Relaxed structures from a DFT study of these cases:
- an O vacancy with added NH near the interface of amorphous Al2O3 on amorphous InGaZnO4
- an O vacancy near the interface of amorphous Al2O3 on amorphous InGaZnO4

They can include metastable forms and reference structures, such as a clean host or a free molecule. Learned potentials proposed many of the starting structures, and made any amorphous part.

A periodic cell (Al52Ga20HIn20NO157Zn20), relaxed in r2SCAN:
271
Lattice="11 0 0 0 11 0 0 0 25.6374" pbc="T T T"
O 7.579 9.48 0.215
O 0.28 9.914 0.24
Ga 8.306 3.754 0.307
In 2.574 3.947 0.491
Zn 6.946 0.249 0.675
Zn 3.547 0.535 0.667
O 5.71 7.193 0.666
In 9.414 9.086 1.047
Ga 5.695 5.302 1.072
O 8.974 5.331 1.089
In 3.578 7.511 1.079
O 1.391 7.718 1.133
O 5.838 3.22 1.173
In 10.953 6.141 1.165
O 3.841 5.384 1.314
O 3.075 2.196 1.631
O 9.088 2.663 1.6
Zn 10.992 2.888 1.634
O 3.347 9.808 1.585
O 0.408 0.965 1.735
Zn 1.47 9.642 1.84
O 0.932 4.468 2.178
O 5.826 0.277 2.345
O 9.647 7.543 2.529
O 8.796 10.599 2.454
Ga 5.801 2.109 2.57
O 6.393 5.551 2.857
Zn 8.444 5.822 2.944
Ga 10.369 0.298 3.082
O 4.289 7.696 3.089
Ga 2.837 2.016 3.426
Zn 8.853 2.879 3.498
O 0.402 9.726 3.494
In 4.275 9.876 3.481
O 1.055 6.715 3.703
O 7.166 2.082 3.815
O 4.589 2.671 3.882
Zn 4.977 4.687 3.948
Ga 1.339 4.872 3.968
Ga 10.736 7.978 3.968
O 2.901 0.349 4.138
In 7.376 10.916 4.121
O 9.35 4.553 4.246
Zn 2.872 7.118 4.285
In 6.022 7.32 4.287
O 1.637 3.003 4.361
O 10.111 1.47 4.476
O 6.024 9.386 4.462
O 3.203 5.184 4.558
O 7.924 6.906 4.973
Zn 1.608 10.184 5.034
O 2.963 8.831 5.137
Ga 5.7 2.419 5.497
O 6.154 4.229 5.505
O 8.775 10.059 5.457
Zn 0.121 2.961 5.65
O 10.657 8.119 5.769
O 6.577 0.891 5.934
O 0.847 4.904 5.894
In 8.248 5 5.931
O 5.045 6.822 6.118
In 2.795 4.033 6.371
In 9.784 0.539 6.459
O 4.143 2.315 6.596
In 8.665 8.242 6.584
Zn 0.27 6.524 6.737
O 0.83 10.739 6.725
O 9.729 2.62 7.019
In 3.869 8.284 6.952
Zn 2.733 0.921 7.119
O 1.493 2.521 7.17
O 4.125 10.386 7.327
Zn 5.616 5.386 7.36
O 9.37 6.295 7.354
O 1.741 7.661 7.612
In 6.317 10.806 7.648
O 7.394 4.42 7.756
O 7.03 8.804 7.784
Ga 0.813 9.275 7.886
O 3.977 4.497 8.029
O 8.405 0.418 8.092
In 8.074 2.553 8.45
Ga 4.401 2.707 8.575
O 10.109 9.011 8.586
O 6.076 1.881 8.665
In 0.24 3.04 8.781
Zn 8.433 5.571 8.978
O 3.32 1.159 9.125
O 4.191 8.315 9.059
O 5.93 6.103 9.246
O 1.935 9.751 9.349
Ga 3.864 10.204 9.253
O 10.942 1.102 9.487
O 9.411 3.877 9.568
Zn 2.24 7.578 9.587
In 6.311 8.147 9.662
O 5.713 10.38 9.789
In 9.362 10.865 9.866
O 1.638 3.886 10.046
Zn 1.628 0.511 10.119
O 8.3 7.077 10.211
Ga 9.979 7.893 10.166
Ga 4.702 5.291 10.342
O 4.508 3.428 10.389
O 0.469 6.888 10.364
Zn 6.175 1.227 10.548
O 8.148 1.528 10.582
O 3.195 6.395 10.764
Ga 2.866 3.006 11.213
O 9.687 9.368 11.242
In 9.062 3.13 11.564
In 1.189 5.311 11.611
O 2.168 1.396 11.695
O 3.439 9.365 11.79
O 5.429 5.919 12.013
Ga 4.261 7.503 11.962
O 5.95 8.463 11.959
Zn 7.596 6.484 12.054
O 5.285 1.201 12.216
H 9.556 0.802 12.274
O 10.886 3.515 12.304
O 8.11 4.701 12.443
Zn 5.048 10.308 12.397
O 2.805 4.225 12.571
N 10.217 0.435 12.952
Ga 0.964 1.195 13.066
Ga 9.949 9.403 13.162
O 8.393 7.9 13.25
Ga 2.369 9.13 13.328
Zn 4.377 4.874 13.419
O 0.581 8.391 13.418
O 3.285 7.373 13.487
O 0.467 5.62 13.58
Ga 6.003 2.007 13.67
O 7.873 2.199 13.679
Ga 6.778 8.477 13.825
O 1.755 10.787 13.943
O 5.905 3.812 13.987
Al 0.032 3.973 14.086
Al 7.759 4.079 14.068
O 6.257 10.213 14.078
O 0.933 2.46 14.354
Al 0.629 7.024 14.578
In 9.324 1.005 14.899
O 9.416 3.826 14.891
O 9.454 9.868 14.895
O 7.476 5.588 15.062
O 3.24 9.23 15.129
O 5.304 1.454 15.343
O 4.154 5.697 15.325
Al 3.671 7.499 15.313
O 5.782 7.613 15.251
O 1.986 6.765 15.65
O 10.286 7.199 15.684
Al 2.068 10.428 15.676
Al 6.154 10.936 15.686
O 3.075 3.411 15.816
Al 5.84 5.711 15.847
O 0.674 4.266 16.043
Al 8.716 6.465 16.022
Al 1.421 2.523 16.085
Al 2.449 5.062 16.059
O 7.756 0.398 16.247
O 2.272 1.009 16.338
Al 9.915 8.9 16.286
Al 4.602 2.766 16.391
O 0.612 9.611 16.374
O 10.54 1.884 16.539
O 8.232 8.144 16.472
Al 9.803 3.584 16.7
O 5.757 4.091 16.75
O 5.574 9.735 16.824
Al 6.549 8.188 16.961
O 8.927 5.162 17.231
O 8.076 2.841 17.3
O 3.95 7.654 17.303
O 6.584 6.354 17.435
Al 7.261 4.363 17.643
O 2.803 10.191 17.73
Al 7.874 1.184 17.812
O 2.506 5.228 17.836
O 4.322 1.958 17.929
Al 4.234 9.289 17.865
O 1.558 2.597 18.068
Al 1.077 9.595 18.078
Al 2.667 1.083 18.153
Al 2.744 6.874 18.356
O 10.172 9.089 18.434
O 10.338 3.53 18.514
Al 10.889 1.79 18.61
Al 1.159 4.313 18.647
O 1.393 7.963 18.607
O 6.479 0.535 18.68
O 6.737 8.492 18.747
O 0.877 0.201 18.824
O 9.32 0.809 18.753
O 0.126 5.761 18.896
Al 9.46 5.06 19.22
Al 7.207 6.783 19.179
Al 10.703 7.442 19.274
O 7.471 4.754 19.363
O 8.949 6.852 19.368
Al 5.124 1.528 19.483
Al 9.482 10.283 19.616
O 4.561 9.346 19.658
Al 6.385 9.971 19.81
O 3.351 0.915 19.899
O 3.476 6.731 19.96
O 1.884 4.248 20.349
O 0.446 1.915 20.436
O 5.962 6.397 20.399
O 5.996 2.81 20.467
O 8.009 10.161 20.508
Al 0.973 0.202 20.704
Al 6.163 4.629 20.806
Al 4.853 7.77 20.763
O 5.572 0.36 20.902
O 9.779 4.713 20.948
O 2.083 9.772 20.852
O 0.112 7.492 21.004
O 10.461 10.329 21.046
Al 3.767 10.491 20.95
Al 2.956 5.474 21.074
Al 1.295 2.998 21.471
O 6.202 8.793 21.488
O 4.382 4.571 21.652
Al 6.604 1.664 21.825
Al 0.059 5.791 21.812
Al 1.674 8.18 21.773
O 3.612 8.235 22.02
Al 7.604 9.62 22.142
O 1.824 6.283 22.161
O 8.272 2.339 22.25
O 7.198 4.848 22.319
Al 8.883 4.191 22.394
O 0.986 0.471 22.522
O 2.689 2.451 22.499
O 0.439 3.972 22.638
O 3.866 10.932 22.766
Al 4.141 3.359 22.92
Al 10.611 10.233 22.853
O 7.005 0.106 23.021
O 9.072 9.077 22.99
O 5.612 2.393 23.134
O 9.795 5.941 23.097
Al 2.459 0.848 23.3
O 0.776 8.863 23.275
O 5.033 6.441 23.626
Al 4.149 7.909 23.645
Al 6.587 5.759 23.718
Al 5.355 10.831 23.741
Al 9.285 7.462 23.766
Al 8.7 1.712 23.871
O 9.999 0.526 24.183
O 9.316 3.539 24.207
O 7.587 7.167 24.198
Al 0.102 3.936 24.331
O 5.36 9.127 24.259
O 4.06 3.474 24.686
O 2.83 8.046 24.772
O 2.142 0.528 24.961
Al 5.712 2.641 25.026
Al 1.048 8.398 25.013
O 6.699 4.609 25.106
O 5.199 0.808 25.232
O 7.503 1.953 25.183
O 0.998 5.15 25.215
O 10.273 7.665 25.229
Al 6.56 8.222 25.203
O 0.587 2.576 25.342
Al 0.438 0.743 25.498

A periodic cell (Al52Ga20HIn20NO157Zn20, charge +1, net moment 1 μB), relaxed in r2SCAN:
271
Lattice="11 0 0 0 11 0 0 0 25.6374" pbc="T T T"
O 7.585 9.492 0.233
Ga 8.297 3.757 0.317
O 0.284 9.933 0.252
In 2.579 3.968 0.496
O 5.708 7.193 0.641
Zn 6.945 0.26 0.683
Zn 3.556 0.554 0.685
Ga 5.704 5.313 1.071
O 8.978 5.337 1.075
In 3.59 7.529 1.079
O 1.404 7.733 1.131
In 9.422 9.107 1.067
O 5.873 3.242 1.176
In 10.956 6.159 1.155
O 3.85 5.398 1.327
O 3.097 2.22 1.634
O 9.087 2.672 1.613
Zn 10.991 2.911 1.647
O 3.36 9.826 1.6
O 0.419 0.99 1.755
Zn 1.485 9.655 1.841
O 0.935 4.495 2.17
O 5.839 0.299 2.354
O 9.656 7.546 2.533
O 8.813 10.606 2.494
Ga 5.817 2.127 2.571
O 6.416 5.578 2.854
Zn 8.46 5.821 2.93
Ga 10.388 0.319 3.106
O 4.333 7.725 3.083
Ga 2.859 2.04 3.428
Zn 8.866 2.886 3.514
O 0.415 9.736 3.489
In 4.312 9.906 3.485
O 1.083 6.744 3.698
O 7.17 2.108 3.833
O 4.609 2.707 3.877
Zn 5.002 4.716 3.943
Ga 1.358 4.903 3.953
Ga 10.75 7.988 3.964
O 2.938 0.383 4.17
O 9.368 4.571 4.244
In 7.418 10.945 4.166
O 1.65 3.037 4.336
Zn 2.904 7.145 4.26
In 6.057 7.348 4.29
O 10.121 1.48 4.506
O 6.059 9.415 4.478
O 3.226 5.214 4.55
O 7.948 6.933 5.005
Zn 1.625 10.183 5.005
O 2.993 8.849 5.125
Ga 5.736 2.448 5.48
O 6.178 4.261 5.515
O 8.801 10.118 5.541
Zn 0.119 2.984 5.6
O 10.675 8.147 5.763
O 0.86 4.936 5.883
In 8.286 5.023 5.939
O 6.61 0.931 5.959
O 5.066 6.841 6.117
In 2.812 4.08 6.35
In 9.844 0.571 6.566
O 4.152 2.363 6.562
In 8.69 8.276 6.597
Zn 0.299 6.559 6.723
O 0.894 10.754 6.704
In 3.885 8.3 6.937
Zn 2.749 0.94 7.032
O 9.713 2.689 6.99
O 1.516 2.564 7.116
Zn 5.642 5.4 7.334
O 4.17 10.401 7.311
O 9.406 6.329 7.374
O 1.756 7.691 7.616
In 6.364 10.831 7.664
O 7.414 4.459 7.769
O 7.036 8.826 7.797
Ga 0.834 9.312 7.886
O 3.99 4.531 8.053
O 8.431 0.437 8.181
In 8.059 2.578 8.432
Ga 4.39 2.714 8.517
O 6.052 1.888 8.619
O 10.134 9.052 8.594
In 0.251 3.106 8.69
Zn 8.478 5.59 8.975
O 3.314 1.189 9.065
O 4.184 8.322 9.057
O 10.985 1.085 9.168
O 5.937 6.121 9.248
Ga 3.859 10.228 9.206
O 1.953 9.784 9.356
O 9.463 3.904 9.558
Zn 2.241 7.62 9.59
In 6.295 8.163 9.638
O 5.661 10.397 9.857
In 9.428 0.056 10.034
Zn 1.615 0.609 9.999
O 1.628 3.872 10.055
Ga 9.976 7.919 10.097
Ga 4.666 5.273 10.248
O 8.298 7.089 10.227
O 4.522 3.405 10.374
O 0.47 6.926 10.394
Zn 6.085 1.322 10.521
O 8.027 1.661 10.529
O 3.171 6.36 10.743
Ga 2.883 2.994 11.187
O 9.678 9.359 11.282
In 9.124 3.099 11.513
O 2.24 1.351 11.646
In 1.228 5.322 11.593
O 3.394 9.288 11.808
O 5.409 5.866 11.982
Zn 7.461 6.342 11.958
Ga 4.219 7.449 11.962
O 5.904 8.424 11.983
N 10.306 0.826 12.059
O 5.269 1.167 12.229
O 10.939 3.42 12.318
Zn 5.026 10.28 12.262
O 8.166 4.64 12.448
O 2.79 4.164 12.593
H 9.507 0.63 12.668
Ga 0.994 1.172 12.963
Ga 9.78 8.886 13.066
O 8.287 7.75 13.257
Ga 2.297 9.056 13.302
Zn 4.404 4.786 13.393
O 0.525 8.226 13.381
O 0.415 5.521 13.548
O 3.23 7.293 13.48
Ga 6.038 1.904 13.681
O 7.928 2.064 13.701
Ga 6.67 8.443 13.797
O 5.95 3.719 13.945
O 1.557 10.689 13.886
Al 0.009 3.883 14.095
Al 7.763 4.042 14.059
O 6.272 10.2 14.091
O 0.683 2.231 14.404
O 9.534 10.046 14.504
Al 0.601 6.895 14.572
O 9.387 3.717 14.909
O 7.452 5.559 15.033
In 9.293 1.145 15.062
O 3.092 9.167 15.101
O 5.723 7.59 15.233
O 4.139 5.641 15.305
Al 3.617 7.449 15.302
O 5.375 1.438 15.392
O 10.178 7.234 15.545
O 1.942 6.683 15.649
Al 1.948 10.389 15.652
Al 6.181 10.897 15.713
O 3.056 3.335 15.771
Al 5.824 5.707 15.839
O 0.666 4.201 15.952
Al 2.457 4.994 16.044
Al 8.619 6.497 16.041
Al 9.824 8.99 15.954
Al 1.39 2.464 16.099
O 7.823 0.265 16.317
O 2.237 0.957 16.308
O 8.184 8.279 16.309
Al 4.597 2.737 16.406
O 0.426 9.673 16.372
O 10.526 1.871 16.632
Al 9.809 3.592 16.732
O 5.741 4.098 16.764
O 5.503 9.719 16.811
Al 6.527 8.225 16.945
O 8.929 5.15 17.187
O 8.064 2.788 17.265
O 3.921 7.611 17.275
O 6.681 6.396 17.358
Al 7.274 4.319 17.629
O 2.704 10.127 17.686
O 2.488 5.18 17.816
Al 7.865 1.146 17.866
O 4.279 1.925 17.927
Al 4.156 9.258 17.852
O 1.542 2.586 18.053
Al 0.951 9.575 18.097
Al 2.619 1.028 18.155
Al 2.708 6.836 18.342
O 10.324 3.533 18.529
O 1.361 7.929 18.539
O 10.199 9.102 18.635
O 6.441 0.512 18.666
Al 10.873 1.788 18.66
Al 1.169 4.291 18.697
O 6.761 8.496 18.717
O 0.87 0.214 18.83
O 9.301 0.825 18.822
O 0.133 5.743 18.927
Al 7.212 6.786 19.164
O 7.476 4.737 19.335
Al 9.463 5.053 19.257
O 8.948 6.83 19.341
Al 10.7 7.44 19.303
Al 5.085 1.499 19.491
O 4.539 9.315 19.63
Al 9.465 10.301 19.704
Al 6.361 9.949 19.816
O 3.323 0.865 19.891
O 3.446 6.716 19.948
O 5.939 6.376 20.336
O 0.455 1.93 20.45
O 1.902 4.229 20.368
O 5.985 2.788 20.453
O 7.97 10.178 20.535
Al 0.97 0.208 20.732
Al 4.835 7.746 20.748
Al 6.148 4.613 20.796
O 2.044 9.753 20.85
O 5.542 0.336 20.896
O 9.772 4.708 20.975
O 0.105 7.475 21.03
Al 3.743 10.444 20.968
Al 2.955 5.472 21.09
O 10.434 10.4 21.119
Al 1.307 2.99 21.506
O 6.198 8.76 21.457
O 4.388 4.568 21.644
Al 6.595 1.644 21.828
Al 0.062 5.782 21.849
Al 1.654 8.18 21.794
O 3.611 8.263 22.003
O 1.834 6.288 22.178
Al 7.579 9.605 22.161
O 8.26 2.338 22.257
O 7.186 4.861 22.301
Al 8.86 4.189 22.41
O 1.006 0.494 22.542
O 2.708 2.457 22.514
O 0.459 3.989 22.652
O 3.858 10.923 22.777
Al 4.152 3.373 22.931
Al 10.607 10.261 22.899
O 6.979 0.1 23.015
O 9.059 9.084 23.007
O 5.613 2.394 23.133
O 9.793 5.942 23.121
Al 2.474 0.86 23.325
O 0.77 8.878 23.289
O 5.024 6.45 23.574
Al 4.153 7.924 23.634
Al 6.578 5.772 23.707
Al 9.284 7.471 23.781
Al 5.345 10.84 23.755
Al 8.71 1.73 23.88
O 10.004 0.542 24.203
O 9.316 3.544 24.204
O 7.58 7.176 24.193
Al 0.101 3.954 24.343
O 5.374 9.132 24.25
O 4.072 3.494 24.695
O 2.84 8.068 24.767
O 2.149 0.547 24.983
Al 5.722 2.657 25.027
Al 1.056 8.415 25.023
O 6.697 4.616 25.088
O 5.2 0.823 25.24
O 7.508 1.959 25.186
O 1.007 5.171 25.21
O 10.274 7.685 25.241
Al 6.572 8.237 25.207
O 0.587 2.596 25.355
Al 0.448 0.765 25.523

A periodic cell (Al52Ga20HIn20NO157Zn20, charge +2), relaxed in r2SCAN:
271
Lattice="11 0 0 0 11 0 0 0 25.6374" pbc="T T T"
O 7.589 9.483 0.246
Ga 8.289 3.744 0.293
O 0.286 9.922 0.258
In 2.585 3.963 0.499
Zn 6.922 0.24 0.682
Zn 3.553 0.544 0.685
O 5.715 7.183 0.656
Ga 5.704 5.3 1.085
O 8.982 5.315 1.075
In 3.592 7.52 1.083
O 1.408 7.723 1.134
In 9.425 9.1 1.082
O 5.876 3.235 1.183
In 10.964 6.15 1.151
O 3.852 5.392 1.337
O 3.092 2.212 1.635
O 9.093 2.71 1.631
Zn 0.007 2.896 1.649
O 3.37 9.809 1.597
O 0.406 0.977 1.759
Zn 1.493 9.643 1.844
O 0.931 4.488 2.174
O 5.843 0.295 2.359
O 9.662 7.523 2.539
O 8.827 10.591 2.524
Ga 5.835 2.121 2.582
O 6.424 5.562 2.874
Zn 8.466 5.802 2.933
Ga 10.405 0.3 3.132
O 4.353 7.709 3.091
Ga 2.872 2.031 3.431
Zn 8.881 2.856 3.542
O 0.428 9.715 3.498
In 4.339 9.899 3.475
O 1.101 6.735 3.708
O 7.178 2.096 3.855
O 4.622 2.703 3.884
Zn 5.009 4.706 3.966
Ga 1.361 4.89 3.955
Ga 10.758 7.968 3.971
O 2.955 0.367 4.154
O 9.369 4.56 4.236
In 7.445 10.931 4.2
O 1.659 3.024 4.34
Zn 2.922 7.132 4.262
In 6.083 7.338 4.306
O 10.126 1.466 4.527
O 6.082 9.4 4.473
O 3.229 5.204 4.555
O 7.964 6.921 5.048
Zn 1.653 10.171 5
O 3.018 8.834 5.124
Ga 5.724 2.417 5.498
Zn 0.124 2.952 5.611
O 6.181 4.237 5.552
O 8.822 10.116 5.593
O 10.679 8.118 5.772
O 0.85 4.916 5.878
O 6.596 0.899 5.971
In 8.328 5.007 5.955
O 5.078 6.818 6.123
In 2.797 4.062 6.35
In 9.861 0.562 6.639
O 4.127 2.339 6.554
In 8.711 8.268 6.649
Zn 0.316 6.539 6.732
O 0.916 10.736 6.7
In 3.908 8.287 6.945
Zn 2.732 0.916 7.045
O 9.691 2.692 7
O 1.496 2.55 7.127
Zn 5.657 5.376 7.332
O 4.166 10.381 7.327
O 9.435 6.286 7.401
O 1.78 7.665 7.601
In 6.36 10.817 7.693
O 7.427 4.464 7.779
O 7.025 8.806 7.816
Ga 0.84 9.279 7.865
O 3.992 4.52 8.035
O 8.419 0.42 8.228
In 8.043 2.567 8.468
Ga 4.365 2.702 8.507
O 10.131 8.989 8.527
O 6.031 1.887 8.596
In 0.233 3.103 8.707
Zn 8.502 5.549 9.009
O 10.953 1.059 9.137
O 3.294 1.177 9.065
O 4.187 8.304 9.071
O 5.927 6.098 9.239
Ga 3.845 10.212 9.224
O 1.94 9.761 9.346
O 9.446 3.856 9.604
Zn 2.242 7.601 9.578
In 6.299 8.151 9.661
O 5.64 10.406 9.868
Zn 1.586 0.584 9.982
O 1.638 3.887 10.024
In 9.398 0.107 10.117
Ga 9.976 7.919 10.068
O 8.304 7.068 10.221
Ga 4.658 5.255 10.257
O 4.513 3.387 10.362
O 0.475 6.937 10.38
Zn 6.018 1.355 10.52
O 7.945 1.681 10.535
O 3.172 6.359 10.744
Ga 2.86 2.988 11.168
O 9.673 9.347 11.255
O 2.174 1.365 11.62
In 9.162 2.992 11.598
In 1.213 5.336 11.589
O 3.398 9.303 11.791
O 5.414 5.864 11.97
Zn 7.499 6.31 11.966
Ga 4.216 7.46 11.954
O 5.907 8.421 11.966
N 10.2 0.981 12.074
O 5.222 1.184 12.237
O 10.958 3.625 12.297
Zn 5.035 10.286 12.267
O 8.151 4.59 12.427
O 2.815 4.184 12.556
H 9.515 0.505 12.663
Ga 0.923 1.172 12.936
Ga 9.783 8.89 13.048
O 8.292 7.746 13.242
Ga 2.296 9.083 13.283
Zn 4.393 4.812 13.395
O 0.528 8.25 13.377
O 3.238 7.316 13.479
O 0.528 5.565 13.605
Ga 5.995 1.938 13.677
O 7.881 2.096 13.733
Ga 6.677 8.442 13.787
O 1.527 10.709 13.862
O 5.925 3.752 13.956
Al 0.033 3.942 14.101
Al 7.755 4.049 14.057
O 6.266 10.199 14.072
O 0.718 2.292 14.357
O 9.52 10.057 14.48
Al 0.626 6.954 14.603
O 9.399 3.747 14.886
In 9.276 1.163 15.036
O 7.451 5.573 15.025
O 3.086 9.198 15.082
O 5.719 7.602 15.223
O 4.133 5.662 15.301
Al 3.63 7.481 15.3
O 5.359 1.446 15.385
O 10.178 7.26 15.548
Al 1.931 10.414 15.625
O 1.957 6.731 15.691
Al 6.177 10.908 15.693
O 3.054 3.359 15.765
Al 5.821 5.715 15.831
Al 9.807 9.015 15.942
O 0.664 4.222 15.97
Al 2.457 5.019 16.044
Al 8.619 6.512 16.033
Al 1.392 2.48 16.072
O 7.819 0.273 16.303
O 2.234 0.972 16.291
O 8.173 8.293 16.294
Al 4.593 2.753 16.398
O 0.418 9.691 16.356
O 10.528 1.883 16.596
Al 9.818 3.607 16.713
O 5.74 4.111 16.76
O 5.504 9.737 16.803
Al 6.519 8.236 16.94
O 8.069 2.802 17.248
O 8.935 5.166 17.181
O 3.937 7.635 17.273
O 6.683 6.407 17.352
Al 7.277 4.331 17.618
O 2.702 10.143 17.682
Al 7.866 1.159 17.85
O 2.489 5.192 17.818
Al 4.159 9.284 17.848
O 4.277 1.938 17.918
O 1.539 2.589 18.043
Al 2.619 1.04 18.14
Al 0.949 9.587 18.078
Al 2.712 6.855 18.324
O 10.326 3.542 18.516
O 1.356 7.94 18.529
Al 10.875 1.795 18.65
O 10.193 9.11 18.62
O 6.445 0.529 18.664
Al 1.175 4.29 18.687
O 6.762 8.508 18.713
O 0.866 0.218 18.826
O 9.303 0.835 18.806
O 0.138 5.746 18.952
Al 7.21 6.796 19.156
O 7.478 4.747 19.328
Al 9.456 5.052 19.253
O 8.953 6.837 19.343
Al 10.697 7.453 19.282
Al 5.086 1.518 19.479
O 4.541 9.333 19.629
Al 9.465 10.313 19.692
Al 6.365 9.964 19.808
O 3.322 0.885 19.883
O 3.446 6.729 19.934
O 5.941 6.387 20.335
O 0.452 1.932 20.446
O 1.906 4.227 20.361
O 5.979 2.804 20.451
O 7.974 10.189 20.532
Al 0.973 0.209 20.723
Al 4.835 7.76 20.739
Al 6.148 4.625 20.793
O 5.543 0.352 20.892
O 2.062 9.762 20.855
O 9.763 4.704 20.974
O 0.116 7.475 21.019
Al 3.753 10.476 20.955
Al 2.959 5.475 21.067
O 10.442 10.384 21.108
Al 1.313 2.986 21.5
O 6.193 8.774 21.459
O 4.385 4.583 21.65
Al 6.588 1.654 21.821
Al 0.052 5.763 21.849
Al 1.675 8.196 21.797
O 3.611 8.233 22.012
O 1.818 6.292 22.148
Al 7.582 9.611 22.155
O 8.255 2.335 22.251
O 7.182 4.861 22.302
Al 8.849 4.173 22.405
O 1.004 0.493 22.538
O 2.71 2.455 22.514
O 0.463 3.989 22.647
O 3.862 10.919 22.773
Al 4.152 3.377 22.932
Al 10.607 10.257 22.891
O 6.986 0.106 23.019
O 9.06 9.079 23
O 5.614 2.398 23.136
O 9.792 5.947 23.116
Al 2.474 0.855 23.323
O 0.771 8.873 23.286
O 5.026 6.441 23.611
Al 4.158 7.92 23.643
Al 6.583 5.766 23.715
Al 9.283 7.471 23.783
Al 5.348 10.835 23.752
Al 8.697 1.705 23.87
O 10 0.529 24.199
O 9.315 3.535 24.196
O 7.584 7.169 24.203
Al 0.102 3.937 24.339
O 5.378 9.128 24.258
O 4.072 3.49 24.698
O 2.839 8.059 24.769
O 2.147 0.536 24.982
Al 5.718 2.651 25.03
Al 1.056 8.409 25.025
O 6.699 4.609 25.094
O 5.201 0.817 25.239
O 7.513 1.955 25.194
O 1.009 5.154 25.208
O 10.274 7.677 25.246
Al 6.575 8.229 25.215
O 0.577 2.58 25.356
Al 0.444 0.751 25.521
